Relaxed structures: Fm-3m MgO(100) on I4/mmm Ba2PbO4(112)

10 cells of MgO(100) on 2 of Ba2PbO4(112), with [011] along [1-10]; the film is strained by +3.0% and −1.5% in the plane and −0.2% along its normal. The learned potential PET-MAD placed the film on the substrate, for up to three pairs of terminations. DFT then relaxed up to 6 Å on each side of the interface, with the rest of the substrate held and the rest of the film rigid, and the same atoms of each slab alone.

The interface (28 Ba, 90 Mg, 146 O and 14 Pb atoms), relaxed in r2SCAN+rVV10:
278
Lattice="6.0957 0 0 0 14.5802 0 0 0 51.2" pbc="T T F"
O 3.908 0.855 6.69
O 0.308 6.028 6.697
O 3.908 8.145 6.69
O 0.308 13.318 6.697
Ba 2.893 5.891 6.951
Ba 2.893 13.181 6.951
Pb 5.831 0.521 7.535
Pb 5.831 7.811 7.535
O 0.144 2.336 8.484
O 0.144 9.627 8.484
Ba 2.934 2.063 8.699
Ba 2.934 9.353 8.699
O 1.6 7.07 8.982
O 1.6 14.361 8.982
O 4.742 6.986 9.21
O 4.742 14.276 9.21
O 3.045 4.48 9.446
O 3.045 11.77 9.446
Ba 0.035 4.708 9.54
Ba 0.035 11.998 9.54
Pb 3.054 6.397 10.438
Pb 3.054 13.687 10.438
Ba 0.02 0.811 11.276
Ba 0.02 8.101 11.276
O 3.046 1.068 11.359
O 3.046 8.358 11.359
O 1.524 5.734 11.833
O 4.572 5.734 11.833
O 1.524 13.024 11.833
O 4.572 13.024 11.833
O 0 3.134 12.314
O 0 10.424 12.314
Ba 3.048 3.355 12.416
Ba 3.048 10.645 12.416
Pb 0 5.097 13.218
Pb 0 12.387 13.218
Ba 3.048 6.839 14.019
Ba 3.048 14.129 14.019
O 0 7.06 14.121
O 0 14.35 14.121
O 1.524 4.46 14.602
O 4.572 4.46 14.602
O 1.524 11.75 14.602
O 4.572 11.75 14.602
O 3.048 1.86 15.083
O 3.048 9.15 15.083
Ba 0 2.081 15.185
Ba 0 9.371 15.185
Pb 3.048 3.823 15.986
Pb 3.048 11.113 15.986
Ba 0 5.564 16.788
Ba 0 12.854 16.788
O 3.048 5.786 16.89
O 3.048 13.076 16.89
O 1.524 3.186 17.371
O 4.572 3.186 17.371
O 1.524 10.476 17.371
O 4.572 10.476 17.371
O 0 0.586 17.852
O 0 7.876 17.852
Ba 3.048 0.807 17.953
Ba 3.048 8.097 17.953
Pb 0 2.549 18.755
Pb 0 9.839 18.755
Ba 3.048 4.29 19.557
Ba 3.048 11.58 19.557
O 0 4.511 19.659
O 0 11.802 19.659
O 1.535 1.867 20.1
O 4.544 1.878 20.118
O 1.541 9.201 20.154
O 4.56 9.256 20.178
O 3.162 6.614 20.651
Ba 0.015 6.866 20.761
O 3.066 13.858 20.832
Ba 6.061 14.115 20.772
Pb 3.022 1.292 21.572
Pb 3.066 8.577 21.588
Ba 0.001 3.059 22.185
O 3.011 3.305 22.285
Ba 0.04 10.27 22.353
O 2.996 10.512 22.567
O 4.715 7.997 22.947
O 1.41 0.818 22.968
O 4.641 0.948 23.025
O 1.573 7.849 22.951
O 6.034 12.666 23.118
Ba 2.995 5.581 23.294
O 0.246 5.307 23.354
Ba 2.865 12.939 23.547
Pb 5.91 14.356 24.364
Pb 5.974 7.051 24.462
Ba 2.882 1.771 25.048
Ba 3.054 8.971 25.047
O 4.179 6.455 25.395
O 0.602 8.672 25.489
O 4.186 14.216 25.487
O 1.448 14.312 25.559
Mg 4.198 5.804 27.439
O 2.677 4.267 27.619
Mg 1.033 8.635 27.648
O 2.7 10.086 27.575
Mg 1.183 14.42 27.599
Mg 4.252 14.404 27.575
O 2.717 1.427 27.655
O 5.742 1.405 27.686
O 5.744 4.291 27.706
O 2.642 7.241 27.715
Mg 1.131 2.842 27.838
Mg 1.151 5.749 27.817
O 5.712 7.174 27.819
O 5.681 10.116 27.802
Mg 1.152 11.568 27.811
Mg 4.225 11.578 27.833
O 2.703 12.962 27.793
O 5.756 12.976 27.778
Mg 4.262 2.862 27.866
Mg 4.24 8.623 27.925
Mg 2.697 1.334 29.815
Mg 5.743 1.328 29.82
O 1.171 2.829 29.845
Mg 2.671 7.186 29.838
O 1.154 8.655 29.849
Mg 2.694 13.039 29.837
Mg 5.742 13.04 29.835
O 1.175 14.493 29.822
O 4.219 14.491 29.825
O 4.212 2.828 29.856
Mg 2.705 4.299 29.851
Mg 5.711 4.311 29.854
O 1.168 5.721 29.857
O 4.188 5.732 29.861
Mg 5.72 7.17 29.866
O 4.183 8.653 29.896
Mg 2.66 10.1 29.878
Mg 5.74 10.111 29.883
O 1.171 11.548 29.869
O 4.196 11.546 29.88
O 2.689 1.36 31.934
O 5.737 1.36 31.933
Mg 1.164 2.815 31.935
Mg 4.211 2.813 31.944
O 2.683 4.272 31.947
O 5.733 4.276 31.943
Mg 4.199 5.734 31.947
O 5.73 7.188 31.948
Mg 1.157 8.646 31.948
Mg 4.206 11.569 31.947
O 2.686 13.029 31.943
O 5.737 13.027 31.937
Mg 1.167 14.486 31.935
Mg 4.212 14.484 31.934
Mg 1.163 5.729 31.954
O 2.675 7.189 31.95
Mg 4.2 8.648 31.96
O 2.678 10.106 31.958
O 5.731 10.106 31.957
Mg 1.163 11.571 31.951
Mg 2.684 1.359 34.036
Mg 5.732 1.359 34.036
O 1.16 2.817 34.036
O 4.208 2.817 34.036
Mg 2.684 4.275 34.036
Mg 5.732 4.275 34.036
O 1.16 5.733 34.036
O 4.208 5.733 34.036
Mg 2.684 7.191 34.036
Mg 5.732 7.191 34.036
O 1.16 8.649 34.036
O 4.208 8.649 34.036
Mg 2.684 10.107 34.036
Mg 5.732 10.107 34.036
O 1.16 11.565 34.036
O 4.208 11.565 34.036
Mg 2.684 13.024 34.036
Mg 5.732 13.024 34.036
O 1.16 14.482 34.036
O 4.208 14.482 34.036
O 2.684 1.359 36.123
O 5.732 1.359 36.123
Mg 1.16 2.817 36.123
Mg 4.208 2.817 36.123
O 2.684 4.275 36.123
O 5.732 4.275 36.123
Mg 1.16 5.733 36.123
Mg 4.208 5.733 36.123
O 2.684 7.191 36.123
O 5.732 7.191 36.123
Mg 1.16 8.649 36.123
Mg 4.208 8.649 36.123
O 2.684 10.107 36.123
O 5.732 10.107 36.123
Mg 1.16 11.565 36.123
Mg 4.208 11.565 36.123
O 2.684 13.024 36.123
O 5.732 13.024 36.123
Mg 1.16 14.482 36.123
Mg 4.208 14.482 36.123
Mg 2.684 1.359 38.21
Mg 5.732 1.359 38.21
O 1.16 2.817 38.21
O 4.208 2.817 38.21
Mg 2.684 4.275 38.21
Mg 5.732 4.275 38.21
O 1.16 5.733 38.21
O 4.208 5.733 38.21
Mg 2.684 7.191 38.21
Mg 5.732 7.191 38.21
O 1.16 8.649 38.21
O 4.208 8.649 38.21
Mg 2.684 10.107 38.21
Mg 5.732 10.107 38.21
O 1.16 11.565 38.21
O 4.208 11.565 38.21
Mg 2.684 13.024 38.21
Mg 5.732 13.024 38.21
O 1.16 14.482 38.21
O 4.208 14.482 38.21
O 2.682 1.359 40.283
O 5.73 1.359 40.283
Mg 1.157 2.817 40.3
Mg 4.205 2.817 40.3
O 2.682 4.275 40.283
O 5.73 4.275 40.283
Mg 1.157 5.733 40.3
Mg 4.205 5.733 40.3
O 2.682 7.191 40.283
O 5.73 7.191 40.283
Mg 1.157 8.649 40.3
Mg 4.205 8.649 40.3
O 2.682 10.107 40.283
O 5.73 10.107 40.283
Mg 1.157 11.565 40.3
Mg 4.205 11.565 40.3
O 2.682 13.023 40.283
O 5.73 13.023 40.283
Mg 1.157 14.481 40.3
Mg 4.205 14.481 40.3
Mg 2.682 1.359 42.386
Mg 5.729 1.359 42.386
O 1.157 2.817 42.367
O 4.205 2.817 42.367
Mg 2.682 4.275 42.386
Mg 5.729 4.275 42.386
O 1.157 5.733 42.367
O 4.205 5.733 42.367
Mg 2.682 7.191 42.386
Mg 5.729 7.191 42.386
O 1.157 8.649 42.367
O 4.205 8.649 42.367
Mg 2.682 10.108 42.386
Mg 5.729 10.108 42.386
O 1.157 11.565 42.367
O 4.205 11.565 42.367
Mg 2.682 13.024 42.386
Mg 5.729 13.024 42.386
O 1.157 14.481 42.367
O 4.205 14.481 42.367
O 2.682 1.359 44.482
O 5.73 1.359 44.482
Mg 1.158 2.817 44.464
Mg 4.205 2.817 44.464
O 2.682 4.275 44.482
O 5.73 4.275 44.482
Mg 1.158 5.733 44.464
Mg 4.205 5.733 44.464
O 2.682 7.192 44.482
O 5.73 7.192 44.482
Mg 1.158 8.649 44.464
Mg 4.205 8.649 44.464
O 2.682 10.108 44.482
O 5.73 10.108 44.482
Mg 1.158 11.565 44.464
Mg 4.205 11.565 44.464
O 2.682 13.024 44.482
O 5.73 13.024 44.482
Mg 1.158 14.481 44.464
Mg 4.205 14.481 44.464

The strained slab of Fm-3m MgO(100) alone (90 Mg and 90 O atoms), relaxed in r2SCAN+rVV10:
180
Lattice="6.0957 0 0 0 14.5802 0 0 0 30.24" pbc="T T F"
O 2.688 1.356 6.738
O 5.736 1.356 6.738
O 2.688 4.272 6.738
O 5.736 4.272 6.738
O 2.688 7.188 6.738
O 5.736 7.188 6.738
O 2.688 10.104 6.738
O 5.736 10.104 6.738
O 2.688 13.021 6.738
O 5.736 13.021 6.738
Mg 1.164 2.814 6.78
Mg 4.212 2.814 6.78
Mg 1.164 5.731 6.78
Mg 4.212 5.731 6.78
Mg 1.164 8.646 6.78
Mg 4.212 8.646 6.78
Mg 1.164 11.563 6.78
Mg 4.212 11.563 6.78
Mg 1.164 14.479 6.78
Mg 4.212 14.479 6.78
Mg 2.688 1.356 8.848
Mg 5.736 1.356 8.848
Mg 2.688 4.272 8.848
Mg 5.736 4.272 8.848
Mg 2.688 7.188 8.848
Mg 5.736 7.188 8.848
Mg 2.688 10.104 8.848
Mg 5.736 10.104 8.848
Mg 2.688 13.021 8.848
Mg 5.736 13.021 8.848
O 1.164 2.814 8.855
O 4.212 2.814 8.855
O 1.164 5.73 8.855
O 4.212 5.73 8.855
O 1.164 8.646 8.855
O 4.212 8.646 8.855
O 1.164 11.563 8.855
O 4.212 11.563 8.855
O 1.164 14.479 8.855
O 4.212 14.479 8.855
O 2.688 1.356 10.942
O 5.736 1.356 10.942
Mg 1.164 2.814 10.943
Mg 4.212 2.814 10.943
O 2.688 4.272 10.942
O 5.736 4.272 10.942
Mg 1.164 5.73 10.943
Mg 4.212 5.73 10.943
O 2.688 7.188 10.942
O 5.736 7.188 10.942
Mg 1.164 8.646 10.943
Mg 4.212 8.646 10.943
O 2.688 10.104 10.942
O 5.736 10.104 10.942
Mg 1.164 11.562 10.943
Mg 4.212 11.562 10.943
O 2.688 13.021 10.942
O 5.736 13.021 10.942
Mg 1.164 14.479 10.943
Mg 4.212 14.479 10.943
Mg 2.688 1.356 13.033
Mg 5.736 1.356 13.033
O 1.164 2.814 13.033
O 4.212 2.814 13.033
Mg 2.688 4.272 13.033
Mg 5.736 4.272 13.033
O 1.164 5.73 13.033
O 4.212 5.73 13.033
Mg 2.688 7.188 13.033
Mg 5.736 7.188 13.033
O 1.164 8.646 13.033
O 4.212 8.646 13.033
Mg 2.688 10.104 13.033
Mg 5.736 10.104 13.033
O 1.164 11.562 13.033
O 4.212 11.562 13.033
Mg 2.688 13.021 13.033
Mg 5.736 13.021 13.033
O 1.164 14.479 13.033
O 4.212 14.479 13.033
O 2.688 1.356 15.12
O 5.736 1.356 15.12
Mg 1.164 2.814 15.12
Mg 4.212 2.814 15.12
O 2.688 4.272 15.12
O 5.736 4.272 15.12
Mg 1.164 5.73 15.12
Mg 4.212 5.73 15.12
O 2.688 7.188 15.12
O 5.736 7.188 15.12
Mg 1.164 8.646 15.12
Mg 4.212 8.646 15.12
O 2.688 10.104 15.12
O 5.736 10.104 15.12
Mg 1.164 11.562 15.12
Mg 4.212 11.562 15.12
O 2.688 13.021 15.12
O 5.736 13.021 15.12
Mg 1.164 14.479 15.12
Mg 4.212 14.479 15.12
Mg 2.688 1.356 17.207
Mg 5.736 1.356 17.207
O 1.164 2.814 17.207
O 4.212 2.814 17.207
Mg 2.688 4.272 17.207
Mg 5.736 4.272 17.207
O 1.164 5.73 17.207
O 4.212 5.73 17.207
Mg 2.688 7.188 17.207
Mg 5.736 7.188 17.207
O 1.164 8.646 17.207
O 4.212 8.646 17.207
Mg 2.688 10.104 17.207
Mg 5.736 10.104 17.207
O 1.164 11.562 17.207
O 4.212 11.562 17.207
Mg 2.688 13.021 17.207
Mg 5.736 13.021 17.207
O 1.164 14.479 17.207
O 4.212 14.479 17.207
O 2.687 1.356 19.28
O 5.734 1.356 19.28
Mg 1.162 2.814 19.297
Mg 4.21 2.814 19.297
O 2.687 4.272 19.28
O 5.734 4.272 19.28
Mg 1.162 5.73 19.297
Mg 4.21 5.73 19.297
O 2.687 7.188 19.28
O 5.734 7.188 19.28
Mg 1.162 8.646 19.297
Mg 4.21 8.646 19.297
O 2.687 10.104 19.28
O 5.734 10.104 19.28
Mg 1.162 11.562 19.297
Mg 4.21 11.562 19.297
O 2.687 13.02 19.28
O 5.734 13.02 19.28
Mg 1.162 14.478 19.297
Mg 4.21 14.478 19.297
Mg 2.686 1.356 21.383
Mg 5.734 1.356 21.383
O 1.162 2.814 21.364
O 4.21 2.814 21.364
Mg 2.686 4.272 21.383
Mg 5.734 4.272 21.383
O 1.162 5.73 21.364
O 4.21 5.73 21.364
Mg 2.686 7.188 21.383
Mg 5.734 7.188 21.383
O 1.162 8.646 21.364
O 4.21 8.646 21.364
Mg 2.686 10.104 21.383
Mg 5.734 10.104 21.383
O 1.162 11.562 21.364
O 4.21 11.562 21.364
Mg 2.686 13.021 21.383
Mg 5.734 13.021 21.383
O 1.162 14.478 21.364
O 4.21 14.478 21.364
O 2.687 1.356 23.479
O 5.735 1.356 23.479
Mg 1.162 2.814 23.461
Mg 4.21 2.814 23.461
O 2.687 4.272 23.479
O 5.735 4.272 23.479
Mg 1.162 5.73 23.461
Mg 4.21 5.73 23.461
O 2.687 7.189 23.479
O 5.735 7.189 23.479
Mg 1.162 8.646 23.461
Mg 4.21 8.646 23.461
O 2.687 10.104 23.479
O 5.735 10.104 23.479
Mg 1.162 11.562 23.461
Mg 4.21 11.562 23.461
O 2.687 13.021 23.479
O 5.735 13.021 23.479
Mg 1.162 14.478 23.461
Mg 4.21 14.478 23.461
